Relaxed structures from a DFT study of the CsCl-type RuAl(110) / 12.7 Cl atoms per nm² / CsCl-type RuAl(110) junction

They can include metastable forms and reference structures, such as a clean host or a free molecule. Learned potentials proposed many of the starting structures, and made any amorphous part.

The stack (50 Al, 8 Cl and 50 Ru atoms), relaxed in r2SCAN under constraints:
108
Lattice="7.3069 0 0 2.4356 8.6113 0 0 0 38" pbc="T T F"
Ru 3.653 0 6.5
Al 6.089 0.861 6.5
Ru 1.218 1.722 6.5
Al 3.653 2.583 6.5
Ru 6.089 3.445 6.5
Al 1.218 4.306 6.5
Ru 3.653 5.167 6.5
Al 6.089 6.028 6.5
Ru 8.525 6.889 6.5
Al 3.653 7.75 6.5
Ru 0 0 8.609
Al 2.436 0.861 8.609
Ru 4.871 1.722 8.609
Al 7.307 2.583 8.609
Ru 2.436 3.445 8.609
Al 4.871 4.306 8.609
Ru 7.307 5.167 8.609
Al 2.436 6.028 8.609
Ru 4.871 6.889 8.609
Al 7.307 7.75 8.609
Ru 3.658 0.007 10.715
Al 6.09 0.868 10.699
Ru 1.226 1.724 10.707
Al 3.654 2.588 10.702
Ru 6.086 3.458 10.711
Al 8.525 4.309 10.7
Ru 3.655 5.164 10.717
Al 6.089 6.031 10.701
Ru 8.518 6.885 10.714
Al 3.655 7.748 10.701
Ru 4.859 1.737 12.799
Al 7.301 2.569 12.778
Ru 2.426 3.452 12.811
Ru 7.312 5.164 12.814
Al 2.453 6.025 12.839
Ru 4.894 6.888 12.797
Al 7.315 7.764 12.822
Ru 9.737 8.61 12.784
Al 2.421 0.862 12.854
Al 4.862 4.323 12.85
Al 3.633 2.63 14.829
Al 8.484 4.235 14.85
Al 3.676 7.753 14.801
Al 6.057 0.83 14.875
Ru 6.067 3.385 14.912
Al 6.154 6.117 14.852
Ru 8.595 6.91 14.92
Ru 3.618 0.032 14.97
Ru 1.146 1.69 14.975
Ru 3.681 5.201 15.081
Cl 2.773 1.5 16.805
Cl 5.49 4.83 16.785
Cl 1.837 5.377 16.796
Cl 5.382 1.63 19.66
Cl 3.453 4.287 19.839
Cl 2.442 7.577 19.828
Cl 7.256 4.314 19.865
Cl 5.945 7.548 19.852
Ru 6.642 0.782 21.51
Ru 4.12 2.475 21.511
Ru 1.728 4.168 21.608
Ru 6.6 5.936 21.613
Ru 4.165 7.704 21.601
Al 1.727 1.63 21.801
Al 6.564 3.321 21.843
Al 4.201 5.143 21.836
Al 8.999 6.73 21.833
Al 6.633 8.547 21.838
Al 5.38 1.63 23.747
Ru 2.963 0.782 23.802
Ru 7.798 2.478 23.803
Al 2.923 3.355 23.798
Ru 5.369 4.207 23.811
Al 7.814 5.063 23.781
Ru 2.945 5.937 23.804
Al 5.384 6.81 23.78
Ru 7.828 7.666 23.809
Al 2.968 8.517 23.796
Ru 6.584 0.773 25.894
Al 1.727 1.631 25.913
Ru 4.177 2.49 25.894
Al 6.604 3.354 25.913
Ru 1.721 4.217 25.898
Al 4.156 5.075 25.919
Ru 6.598 5.937 25.894
Al 9.04 6.8 25.919
Ru 4.168 7.657 25.898
Al 6.592 8.52 25.912
Ru 2.944 0.771 28.003
Al 5.379 1.632 28.003
Ru 7.815 2.493 28.003
Al 2.944 3.354 28.003
Ru 5.379 4.215 28.003
Al 7.815 5.077 28.003
Ru 2.944 5.938 28.003
Al 5.379 6.799 28.003
Ru 7.815 7.66 28.003
Al 2.944 8.521 28.003
Ru 6.597 0.771 30.112
Al 1.726 1.632 30.112
Ru 4.162 2.493 30.112
Al 6.597 3.354 30.112
Ru 1.726 4.215 30.112
Al 4.162 5.077 30.112
Ru 6.597 5.938 30.112
Al 9.033 6.799 30.112
Ru 4.162 7.66 30.112
Al 6.597 8.521 30.112

The stack (50 Al, 8 Cl and 50 Ru atoms), relaxed in r2SCAN under constraints:
108
Lattice="7.3069 0 0 2.4356 8.6113 0 0 0 38" pbc="T T F"
Ru 3.653 0 6.5
Al 6.089 0.861 6.5
Ru 1.218 1.722 6.5
Al 3.653 2.583 6.5
Ru 6.089 3.445 6.5
Al 1.218 4.306 6.5
Ru 3.653 5.167 6.5
Al 6.089 6.028 6.5
Ru 8.525 6.889 6.5
Al 3.653 7.75 6.5
Ru 0 0 8.609
Al 2.436 0.861 8.609
Ru 4.871 1.722 8.609
Al 7.307 2.583 8.609
Ru 2.436 3.445 8.609
Al 4.871 4.306 8.609
Ru 7.307 5.167 8.609
Al 2.436 6.028 8.609
Ru 4.871 6.889 8.609
Al 7.307 7.75 8.609
Ru 3.653 0.001 10.714
Al 6.085 0.862 10.698
Ru 1.214 1.718 10.723
Al 3.657 2.585 10.696
Ru 6.1 3.439 10.709
Al 1.218 4.307 10.695
Ru 3.642 5.174 10.708
Al 6.085 6.029 10.695
Ru 8.528 6.895 10.723
Al 3.657 7.752 10.698
Ru 7.306 0.002 12.817
Al 2.45 0.869 12.84
Ru 4.883 1.721 12.806
Ru 2.433 3.442 12.788
Al 4.871 4.307 12.778
Ru 7.308 5.173 12.787
Ru 4.857 6.893 12.806
Al 7.291 7.746 12.839
Al 7.322 2.587 12.851
Al 2.419 6.028 12.851
Al 6.134 0.911 14.783
Al 3.693 2.609 14.82
Al 8.523 4.309 14.792
Al 6.047 6.008 14.82
Al 3.607 7.706 14.782
Ru 3.652 0.001 14.999
Ru 6.107 3.471 14.954
Ru 3.632 5.146 14.955
Ru 1.268 1.785 15.115
Ru 8.472 6.833 15.116
Cl 1.877 0.018 16.775
Cl 7.86 8.601 16.776
Cl 7.457 3.025 16.887
Cl 2.299 5.621 16.888
Cl 7.23 0.418 19.913
Cl 2.504 3.673 19.928
Cl 3.598 0.013 19.967
Cl 5.57 5.19 20.021
Ru 1.733 0.102 21.652
Ru 4.266 3.623 21.689
Ru 6.602 6.961 21.726
Ru 1.838 5.249 21.813
Al 4.293 1.076 21.89
Ru 6.731 1.824 21.865
Al 1.81 2.654 21.925
Al 6.741 4.359 21.947
Al 9.037 7.749 21.868
Al 4.162 6.194 21.953
Ru 5.441 0.103 23.896
Al 0.604 0.948 23.904
Ru 3.032 1.831 23.901
Al 5.443 2.72 23.91
Al 3.041 4.411 23.881
Ru 5.452 5.287 23.913
Al 7.866 6.134 23.886
Al 5.442 7.87 23.854
Ru 7.909 3.53 23.975
Ru 2.979 7.004 23.959
Ru 1.802 0.1 26.011
Al 4.233 0.966 26.018
Ru 6.665 1.824 26.015
Al 1.812 2.676 26.038
Ru 4.232 3.55 26.015
Al 6.655 4.416 26.031
Ru 1.785 5.271 26.012
Al 4.23 6.13 26.029
Ru 6.667 7.001 26.003
Al 9.094 7.864 26.034
Ru 5.449 0.108 28.118
Al 0.578 0.969 28.118
Ru 3.013 1.83 28.118
Al 5.449 2.691 28.118
Ru 7.885 3.552 28.118
Al 3.013 4.413 28.118
Ru 5.449 5.274 28.118
Al 7.885 6.135 28.118
Ru 3.013 6.997 28.118
Al 5.449 7.858 28.118
Ru 1.796 0.108 30.227
Al 4.231 0.969 30.227
Ru 6.667 1.83 30.227
Al 1.795 2.691 30.227
Ru 4.231 3.552 30.227
Al 6.667 4.413 30.227
Ru 1.796 5.274 30.227
Al 4.231 6.135 30.227
Ru 6.667 6.997 30.227
Al 9.102 7.858 30.227

The stack (50 Al, 8 Cl and 50 Ru atoms), relaxed in r2SCAN under constraints:
108
Lattice="7.3069 0 0 2.4356 8.6113 0 0 0 38" pbc="T T F"
Ru 3.653 0 6.5
Al 6.089 0.861 6.5
Ru 1.218 1.722 6.5
Al 3.653 2.583 6.5
Ru 6.089 3.445 6.5
Al 1.218 4.306 6.5
Ru 3.653 5.167 6.5
Al 6.089 6.028 6.5
Ru 8.525 6.889 6.5
Al 3.653 7.75 6.5
Ru 0 0 8.609
Al 2.436 0.861 8.609
Ru 4.871 1.722 8.609
Al 7.307 2.583 8.609
Ru 2.436 3.445 8.609
Al 4.871 4.306 8.609
Ru 7.307 5.167 8.609
Al 2.436 6.028 8.609
Ru 4.871 6.889 8.609
Al 7.307 7.75 8.609
Ru 3.662 0.006 10.707
Al 6.087 0.868 10.698
Ru 1.213 1.733 10.714
Al 3.652 2.583 10.701
Ru 6.09 3.446 10.725
Al 1.221 4.31 10.701
Ru 3.66 5.159 10.714
Al 6.092 6.025 10.698
Ru 8.518 6.887 10.707
Al 3.654 7.752 10.695
Ru 7.292 0.004 12.781
Al 2.411 0.872 12.823
Ru 4.871 1.738 12.811
Ru 2.436 3.448 12.813
Ru 7.309 5.156 12.811
Al 2.462 6.025 12.822
Ru 4.888 6.892 12.781
Al 7.309 7.753 12.821
Al 7.305 2.572 12.853
Al 4.876 4.323 12.853
Al 6.015 0.751 14.821
Al 3.665 2.662 14.823
Al 1.21 4.238 14.825
Al 6.169 6.148 14.815
Al 3.655 7.755 14.77
Ru 3.57 0.041 14.9
Ru 8.613 6.858 14.901
Ru 6.092 3.447 15.014
Ru 1.192 1.687 15.079
Ru 3.677 5.212 15.073
Cl 3.021 1.56 16.801
Cl 6.687 1.823 16.792
Cl 5.488 5.085 16.774
Cl 1.86 5.341 16.811
Cl 1.497 0.016 19.782
Cl 4.089 3.308 19.802
Cl 7.615 8.234 19.827
Cl 7.167 4.797 19.908
Ru 5.755 8.329 21.521
Ru 5.852 3.237 21.564
Ru 8.187 6.573 21.598
Ru 1.011 1.435 21.737
Ru 3.425 4.864 21.689
Al 3.315 7.362 21.741
Al 5.876 0.687 21.756
Al 3.396 2.269 21.798
Al 8.33 3.969 21.826
Al 5.747 5.809 21.831
Al 7.028 7.484 23.725
Al 2.19 0.562 23.776
Ru 4.619 1.444 23.773
Al 7.03 2.332 23.782
Al 4.628 4.024 23.756
Ru 7.039 4.901 23.788
Al 2.144 5.748 23.761
Ru 4.565 6.619 23.833
Ru 9.462 8.329 23.767
Ru 2.189 3.143 23.85
Al 5.82 0.58 25.891
Ru 0.945 1.438 25.888
Al 3.4 2.289 25.912
Ru 5.82 3.164 25.888
Al 8.243 4.031 25.905
Ru 3.372 4.885 25.886
Al 5.817 5.744 25.903
Ru 8.254 6.615 25.877
Al 3.373 7.479 25.907
Ru 5.825 8.326 25.885
Al 2.166 0.583 27.992
Ru 4.601 1.444 27.992
Al 7.037 2.305 27.992
Ru 2.166 3.166 27.992
Al 4.601 4.027 27.992
Ru 7.037 4.889 27.992
Al 2.166 5.75 27.992
Ru 4.601 6.611 27.992
Al 7.037 7.472 27.992
Ru 9.473 8.333 27.992
Al 5.819 0.583 30.101
Ru 0.948 1.444 30.101
Al 3.383 2.305 30.101
Ru 5.819 3.166 30.101
Al 8.255 4.027 30.101
Ru 3.383 4.889 30.101
Al 5.819 5.75 30.101
Ru 8.255 6.611 30.101
Al 3.383 7.472 30.101
Ru 5.819 8.333 30.101

The stack (50 Al, 8 Cl and 50 Ru atoms), relaxed in r2SCAN under constraints:
108
Lattice="7.3069 0 0 2.4356 8.6113 0 0 0 38" pbc="T T F"
Ru 3.653 0 6.5
Al 6.089 0.861 6.5
Ru 1.218 1.722 6.5
Al 3.653 2.583 6.5
Ru 6.089 3.445 6.5
Al 1.218 4.306 6.5
Ru 3.653 5.167 6.5
Al 6.089 6.028 6.5
Ru 8.525 6.889 6.5
Al 3.653 7.75 6.5
Ru 0 0 8.609
Al 2.436 0.861 8.609
Ru 4.871 1.722 8.609
Al 7.307 2.583 8.609
Ru 2.436 3.445 8.609
Al 4.871 4.306 8.609
Ru 7.307 5.167 8.609
Al 2.436 6.028 8.609
Ru 4.871 6.889 8.609
Al 7.307 7.75 8.609
Ru 3.658 0.007 10.724
Al 6.093 0.864 10.698
Ru 1.218 1.725 10.715
Al 3.65 2.585 10.699
Ru 6.086 3.442 10.723
Al 1.222 4.308 10.696
Ru 3.666 5.162 10.708
Al 6.089 6.03 10.696
Ru 8.513 6.899 10.708
Al 3.65 7.752 10.696
Ru 7.294 0.007 12.808
Al 2.42 0.861 12.84
Ru 4.871 1.726 12.819
Al 7.322 2.593 12.841
Ru 2.448 3.446 12.808
Ru 7.304 5.167 12.788
Al 2.435 6.032 12.773
Ru 4.874 6.898 12.789
Al 4.887 4.311 12.85
Al 7.291 7.753 12.851
Al 6.047 0.822 14.786
Al 3.699 2.637 14.785
Al 1.256 4.332 14.821
Al 6.089 6.035 14.79
Al 3.615 7.736 14.822
Ru 1.219 1.726 15.004
Ru 3.667 5.199 14.953
Ru 8.51 6.869 14.956
Ru 6.14 3.51 15.114
Ru 6.038 8.561 15.119
Cl 2.99 1.722 16.785
Cl 6.752 1.747 16.785
Cl 5.026 4.765 16.876
Cl 7.179 7.348 16.885
Cl 4.91 2.736 19.932
Cl 7.062 5.319 19.94
Cl 5.335 8.334 20.032
Cl 9.097 8.36 20.032
Ru 6.049 1.521 21.698
Ru 5.947 6.572 21.703
Ru 3.561 8.355 21.813
Ru 3.578 3.213 21.861
Ru 8.42 4.882 21.864
Al 3.605 0.649 22.031
Al 1.165 2.345 21.995
Al 5.998 4.047 22.026
Al 3.524 5.75 21.996
Al 8.388 7.445 22.031
Al 7.231 0.61 23.977
Ru 2.358 1.464 24.009
Al 4.796 2.329 23.965
Ru 7.214 3.184 24.028
Al 2.345 4.05 24.044
Ru 4.783 4.915 24.029
Al 7.2 5.77 23.967
Ru 2.332 6.635 24.009
Al 4.765 7.489 23.975
Ru 7.216 8.356 23.997
Al 3.559 0.606 26.118
Ru 5.994 1.464 26.093
Al 1.131 2.329 26.121
Ru 3.574 3.183 26.109
Al 5.998 4.051 26.121
Ru 8.422 4.92 26.109
Al 3.558 5.773 26.121
Ru 6.001 6.64 26.093
Al 8.437 7.497 26.118
Ru 3.562 8.357 26.102
Al 7.216 0.609 28.208
Ru 2.344 1.47 28.208
Al 4.78 2.332 28.208
Ru 7.216 3.193 28.208
Al 2.344 4.054 28.208
Ru 4.78 4.915 28.208
Al 7.216 5.776 28.208
Ru 2.344 6.637 28.208
Al 4.78 7.498 28.208
Ru 7.216 8.359 28.208
Al 3.562 0.609 30.317
Ru 5.998 1.47 30.317
Al 1.127 2.332 30.317
Ru 3.562 3.193 30.317
Al 5.998 4.054 30.317
Ru 8.434 4.915 30.317
Al 3.562 5.776 30.317
Ru 5.998 6.637 30.317
Al 8.434 7.498 30.317
Ru 3.562 8.359 30.317

The stack (49 Al, 8 Cl and 49 Ru atoms), relaxed in r2SCAN under constraints:
106
Lattice="7.3069 0 0 2.4356 8.6113 0 0 0 38" pbc="T T F"
Ru 3.653 0 6.5
Al 6.089 0.861 6.5
Ru 1.218 1.722 6.5
Al 3.653 2.583 6.5
Ru 6.089 3.445 6.5
Al 1.218 4.306 6.5
Ru 3.653 5.167 6.5
Al 6.089 6.028 6.5
Ru 8.525 6.889 6.5
Al 3.653 7.75 6.5
Ru 0 0 8.609
Al 2.436 0.861 8.609
Ru 4.871 1.722 8.609
Al 7.307 2.583 8.609
Ru 2.436 3.445 8.609
Al 4.871 4.306 8.609
Ru 7.307 5.167 8.609
Al 2.436 6.028 8.609
Ru 4.871 6.889 8.609
Al 7.307 7.75 8.609
Al 6.089 0.861 10.694
Ru 1.226 1.727 10.707
Al 3.651 2.589 10.698
Ru 6.083 3.454 10.713
Al 8.522 4.304 10.701
Ru 3.654 5.167 10.725
Al 6.091 6.031 10.701
Ru 8.53 6.88 10.713
Al 3.656 7.745 10.698
Ru 6.081 8.607 10.707
Ru 0.016 0 12.78
Al 2.436 0.862 12.821
Ru 4.856 1.724 12.78
Al 7.28 2.591 12.822
Ru 2.434 3.459 12.811
Ru 7.307 5.167 12.813
Ru 4.873 6.877 12.811
Al 7.334 7.743 12.823
Al 4.868 4.292 12.852
Al 2.438 6.043 12.852
Al 6.089 0.862 14.768
Al 3.575 2.468 14.816
Al 8.533 4.38 14.826
Al 6.08 5.955 14.825
Al 3.732 7.868 14.817
Ru 1.13 1.761 14.899
Ru 6.177 8.576 14.899
Ru 3.653 5.168 15.01
Ru 6.063 3.404 15.077
Ru 8.55 6.93 15.078
Cl 7.882 3.272 16.811
Cl 4.243 3.54 16.776
Cl 3.067 6.803 16.776
Cl 6.726 7.061 16.807
Cl 1.899 5.051 19.764
Cl 5.599 5.171 19.812
Cl 8.587 8.429 19.885
Cl 3.962 2.324 20.286
Ru 7.437 4.889 21.521
Ru 2.835 0.747 21.63
Ru 5.121 6.826 21.628
Ru 2.975 8.422 21.637
Al 7.752 2.392 21.704
Al 5.068 3.885 21.697
Al 2.707 5.77 21.706
Al 7.556 7.508 21.657
Al 6.371 0.55 23.724
Ru 1.523 1.396 23.731
Ru 6.368 3.097 23.677
Al 1.471 4.043 23.662
Ru 3.914 4.823 23.658
Al 6.341 5.708 23.699
Ru 8.754 6.615 23.663
Ru 6.338 8.329 23.709
Al 3.934 2.27 23.755
Al 3.901 7.411 23.799
Ru 5.128 1.382 25.814
Ru 2.676 3.132 25.787
Al 5.134 3.965 25.828
Ru 7.564 4.853 25.816
Al 2.68 5.711 25.814
Ru 5.137 6.558 25.832
Ru 2.698 8.299 25.835
Al 2.702 0.542 25.868
Al 7.543 2.274 25.863
Al 7.585 7.421 25.851
Al 6.351 0.545 27.928
Ru 1.48 1.406 27.928
Al 3.916 2.267 27.928
Ru 6.351 3.128 27.928
Al 1.48 3.989 27.928
Ru 3.916 4.85 27.928
Al 6.351 5.712 27.928
Ru 8.787 6.573 27.928
Al 3.916 7.434 27.928
Ru 6.351 8.295 27.928
Al 2.698 0.545 30.037
Ru 5.134 1.406 30.037
Al 7.569 2.267 30.037
Ru 2.698 3.128 30.037
Al 5.134 3.989 30.037
Ru 7.569 4.85 30.037
Al 2.698 5.712 30.037
Ru 5.134 6.573 30.037
Al 7.569 7.434 30.037
Ru 2.698 8.295 30.037

The stack (51 Al, 8 Cl and 51 Ru atoms), relaxed in r2SCAN under constraints:
110
Lattice="7.3069 0 0 2.4356 8.6113 0 0 0 38" pbc="T T F"
Ru 3.653 0 6.5
Al 6.089 0.861 6.5
Ru 1.218 1.722 6.5
Al 3.653 2.583 6.5
Ru 6.089 3.445 6.5
Al 1.218 4.306 6.5
Ru 3.653 5.167 6.5
Al 6.089 6.028 6.5
Ru 8.525 6.889 6.5
Al 3.653 7.75 6.5
Ru 0 0 8.609
Al 2.436 0.861 8.609
Ru 4.871 1.722 8.609
Al 7.307 2.583 8.609
Ru 2.436 3.445 8.609
Al 4.871 4.306 8.609
Ru 7.307 5.167 8.609
Al 2.436 6.028 8.609
Ru 4.871 6.889 8.609
Al 7.307 7.75 8.609
Ru 3.652 0.005 10.724
Al 6.098 0.863 10.705
Ru 1.226 1.724 10.72
Al 3.655 2.581 10.698
Ru 6.082 3.448 10.706
Al 1.23 4.3 10.683
Ru 3.661 5.171 10.709
Al 6.078 6.045 10.69
Ru 8.533 6.9 10.707
Al 3.655 7.759 10.707
Ru 7.307 5.172 12.729
Ru 0.016 0.002 12.832
Ru 4.873 1.717 12.791
Al 7.308 2.578 12.818
Ru 2.448 3.444 12.804
Al 4.859 4.316 12.833
Al 2.455 6.012 12.822
Ru 4.857 6.908 12.82
Al 7.297 7.766 12.831
Al 2.437 0.863 12.882
Al 6.141 6.039 14.744
Al 3.606 2.514 14.826
Al 8.471 4.305 14.777
Al 6.109 0.892 14.872
Ru 6.011 3.484 14.905
Ru 8.58 6.81 14.855
Al 3.747 7.853 14.908
Ru 1.149 1.787 15.05
Ru 3.659 5.141 15.133
Ru 6.196 8.548 15.129
Cl 2.718 6.639 16.787
Cl 5.035 4.17 16.945
Ru 4.9 1.811 16.972
Al 2.537 1.121 17.109
Cl 1.151 2.888 17.385
Cl 7.006 8.115 17.386
Cl 1.687 0.021 18.883
Cl 5.32 2.142 19.367
Cl 7.266 5.402 19.608
Cl 3.575 5.159 19.672
Ru 4.202 3.405 21.277
Ru 1.83 0.128 21.379
Ru 1.806 5.239 21.358
Ru 6.606 1.786 21.474
Ru 6.811 6.955 21.502
Al 4.215 0.84 21.594
Al 1.735 2.64 21.554
Al 6.638 4.32 21.587
Al 4.341 6.221 21.571
Al 9.187 7.851 21.589
Al 0.614 0.929 23.55
Al 5.434 2.658 23.545
Al 3.022 4.374 23.52
Ru 5.484 0.072 23.636
Ru 3.026 1.802 23.594
Ru 7.885 3.514 23.597
Ru 5.458 5.232 23.576
Al 7.933 6.096 23.572
Ru 3.057 6.952 23.593
Al 5.481 7.838 23.55
Ru 1.814 0.065 25.679
Al 4.239 0.931 25.696
Ru 6.679 1.794 25.679
Al 1.813 2.646 25.692
Ru 4.25 3.516 25.667
Al 6.684 4.376 25.692
Ru 1.821 5.224 25.676
Al 4.249 6.094 25.696
Ru 6.679 6.951 25.675
Al 9.127 7.808 25.702
Ru 5.468 0.068 27.781
Al 0.597 0.929 27.781
Ru 3.033 1.791 27.781
Al 5.468 2.652 27.781
Ru 7.904 3.513 27.781
Al 3.033 4.374 27.781
Ru 5.468 5.235 27.781
Al 7.904 6.096 27.781
Ru 3.033 6.957 27.781
Al 5.468 7.818 27.781
Ru 1.815 0.068 29.891
Al 4.251 0.929 29.891
Ru 6.686 1.791 29.891
Al 1.815 2.652 29.891
Ru 4.251 3.513 29.891
Al 6.686 4.374 29.891
Ru 1.815 5.235 29.891
Al 4.251 6.096 29.891
Ru 6.686 6.957 29.891
Al 9.122 7.818 29.891

One of the parted halves (25 Al, 4 Cl and 25 Ru atoms), relaxed in r2SCAN with the first 20 atoms held:
54
Lattice="7.3069 0 0 2.4356 8.6113 0 0 0 38" pbc="T T F"
Ru 2.872 0.61 27.994
Al 5.308 1.471 27.994
Ru 7.743 2.332 27.994
Al 2.872 3.193 27.994
Ru 5.308 4.054 27.994
Al 7.743 4.915 27.994
Ru 2.872 5.776 27.994
Al 5.308 6.638 27.994
Ru 7.743 7.499 27.994
Al 2.872 8.36 27.994
Ru 6.525 0.61 30.103
Al 1.654 1.471 30.103
Ru 4.09 2.332 30.103
Al 6.525 3.193 30.103
Ru 1.654 4.054 30.103
Al 4.09 4.915 30.103
Ru 6.525 5.776 30.103
Al 8.961 6.638 30.103
Ru 4.09 7.499 30.103
Al 6.525 8.36 30.103
Cl 1.064 0.524 19.825
Cl 4.731 0.779 19.798
Cl 8.332 5.613 19.796
Cl 4.69 5.873 19.822
Ru 6.555 0.655 21.531
Ru 6.505 5.74 21.525
Ru 4.094 7.502 21.592
Ru 4.18 2.302 21.703
Ru 1.572 4.095 21.706
Al 1.735 1.591 21.787
Al 6.529 3.198 21.834
Al 4.016 4.806 21.787
Al 8.975 6.715 21.781
Al 6.519 8.289 21.78
Ru 2.876 0.6 23.792
Al 5.336 1.468 23.781
Ru 7.762 2.335 23.823
Al 2.875 3.197 23.784
Ru 5.296 4.059 23.823
Al 7.72 4.927 23.782
Ru 2.874 5.793 23.795
Al 5.308 6.626 23.75
Ru 7.746 7.502 23.79
Al 2.878 8.377 23.752
Ru 6.532 0.602 25.89
Al 1.658 1.467 25.906
Ru 4.084 2.329 25.896
Al 6.527 3.194 25.909
Ru 1.663 4.061 25.896
Al 4.09 4.922 25.906
Ru 6.521 5.788 25.89
Al 8.96 6.637 25.903
Ru 4.092 7.501 25.879
Al 6.529 8.364 25.902

One of the parted halves (25 Al, 3 Cl and 25 Ru atoms), relaxed in r2SCAN with the first 20 atoms held:
53
Lattice="7.3069 0 0 2.4356 8.6113 0 0 0 38" pbc="T T F"
Ru 3.653 0 6.5
Al 6.089 0.861 6.5
Ru 1.218 1.722 6.5
Al 3.653 2.583 6.5
Ru 6.089 3.445 6.5
Al 1.218 4.306 6.5
Ru 3.653 5.167 6.5
Al 6.089 6.028 6.5
Ru 8.525 6.889 6.5
Al 3.653 7.75 6.5
Ru 0 0 8.609
Al 2.436 0.861 8.609
Ru 4.871 1.722 8.609
Al 7.307 2.583 8.609
Ru 2.436 3.445 8.609
Al 4.871 4.306 8.609
Ru 7.307 5.167 8.609
Al 2.436 6.028 8.609
Ru 4.871 6.889 8.609
Al 7.307 7.75 8.609
Al 6.086 0.865 10.7
Ru 1.224 1.727 10.714
Al 3.653 2.582 10.7
Ru 6.087 3.448 10.717
Al 1.217 4.303 10.699
Ru 3.656 5.155 10.71
Al 6.089 6.024 10.701
Ru 8.517 6.888 10.707
Al 3.651 7.745 10.698
Ru 6.083 8.605 10.714
Ru 0.005 0.005 12.781
Al 2.428 0.851 12.821
Ru 4.847 1.727 12.797
Al 7.288 2.589 12.838
Ru 2.429 3.45 12.813
Al 4.879 4.292 12.849
Ru 7.317 5.161 12.809
Al 2.442 6.045 12.778
Ru 4.884 6.878 12.796
Al 7.322 7.752 12.854
Al 6.066 0.861 14.797
Al 6.108 5.984 14.822
Ru 1.146 1.707 14.917
Al 3.588 2.5 14.853
Al 1.258 4.38 14.852
Ru 3.675 5.229 14.909
Al 3.683 7.786 14.867
Ru 8.595 6.926 14.97
Ru 6.121 8.585 14.967
Ru 6.061 3.414 15.079
Cl 7.901 3.244 16.799
Cl 4.248 3.779 16.785
Cl 6.963 7.113 16.792

One of the parted halves (25 Al, 5 Cl and 25 Ru atoms), relaxed in r2SCAN with the first 20 atoms held:
55
Lattice="7.3069 0 0 2.4356 8.6113 0 0 0 38" pbc="T T F"
Ru 2.872 0.61 27.994
Al 5.308 1.471 27.994
Ru 7.743 2.332 27.994
Al 2.872 3.193 27.994
Ru 5.308 4.054 27.994
Al 7.743 4.915 27.994
Ru 2.872 5.776 27.994
Al 5.308 6.638 27.994
Ru 7.743 7.499 27.994
Al 2.872 8.36 27.994
Ru 6.525 0.61 30.103
Al 1.654 1.471 30.103
Ru 4.09 2.332 30.103
Al 6.525 3.193 30.103
Ru 1.654 4.054 30.103
Al 4.09 4.915 30.103
Ru 6.525 5.776 30.103
Al 8.961 6.638 30.103
Ru 4.09 7.499 30.103
Al 6.525 8.36 30.103
Cl 2.873 3.195 19.661
Cl 4.802 0.527 19.825
Cl 8.251 5.863 19.824
Cl 1.002 0.506 19.852
Cl 4.746 5.885 19.853
Ru 4.137 2.349 21.508
Ru 1.611 4.044 21.508
Ru 6.526 0.659 21.598
Ru 6.528 5.731 21.598
Ru 4.092 7.501 21.609
Al 1.691 1.504 21.834
Al 6.527 3.196 21.795
Al 4.057 4.888 21.834
Al 9 6.709 21.827
Al 6.49 8.294 21.828
Al 2.873 3.195 23.739
Ru 2.885 0.619 23.803
Al 5.332 1.47 23.79
Ru 7.763 2.347 23.797
Ru 5.291 4.043 23.797
Al 7.722 4.921 23.791
Ru 2.862 5.772 23.803
Al 5.306 6.627 23.773
Ru 7.745 7.501 23.797
Al 2.876 8.375 23.773
Ru 6.532 0.608 25.89
Al 1.649 1.471 25.904
Ru 4.076 2.336 25.886
Al 6.527 3.194 25.905
Ru 1.67 4.053 25.886
Al 4.097 4.917 25.904
Ru 6.521 5.78 25.89
Al 8.956 6.637 25.911
Ru 4.091 7.5 25.885
Al 6.533 8.363 25.911

One of the parted halves (25 Al, 4 Cl and 25 Ru atoms), relaxed in r2SCAN with the first 20 atoms held:
54
Lattice="7.3069 0 0 2.4356 8.6113 0 0 0 38" pbc="T T F"
Ru 3.653 0 6.5
Al 6.089 0.861 6.5
Ru 1.218 1.722 6.5
Al 3.653 2.583 6.5
Ru 6.089 3.445 6.5
Al 1.218 4.306 6.5
Ru 3.653 5.167 6.5
Al 6.089 6.028 6.5
Ru 8.525 6.889 6.5
Al 3.653 7.75 6.5
Ru 0 0 8.609
Al 2.436 0.861 8.609
Ru 4.871 1.722 8.609
Al 7.307 2.583 8.609
Ru 2.436 3.445 8.609
Al 4.871 4.306 8.609
Ru 7.307 5.167 8.609
Al 2.436 6.028 8.609
Ru 4.871 6.889 8.609
Al 7.307 7.75 8.609
Al 6.09 0.862 10.694
Ru 1.226 1.727 10.707
Al 3.652 2.589 10.697
Ru 6.084 3.455 10.713
Al 8.523 4.304 10.7
Ru 3.654 5.167 10.724
Al 6.092 6.031 10.701
Ru 8.531 6.88 10.713
Al 3.656 7.745 10.697
Ru 6.082 8.608 10.707
Ru 0.017 0 12.78
Al 2.437 0.862 12.82
Ru 4.857 1.724 12.78
Al 7.282 2.591 12.822
Ru 2.435 3.458 12.81
Ru 7.308 5.167 12.812
Ru 4.873 6.877 12.81
Al 7.334 7.744 12.821
Al 4.869 4.292 12.852
Al 2.44 6.043 12.852
Al 6.09 0.862 14.767
Al 3.578 2.469 14.816
Al 8.536 4.381 14.822
Al 6.08 5.955 14.822
Al 3.732 7.867 14.816
Ru 1.132 1.76 14.899
Ru 6.177 8.576 14.898
Ru 3.655 5.167 15.01
Ru 6.066 3.405 15.076
Ru 8.55 6.931 15.075
Cl 7.89 3.282 16.806
Cl 4.25 3.539 16.78
Cl 3.059 6.798 16.779
Cl 6.725 7.053 16.806
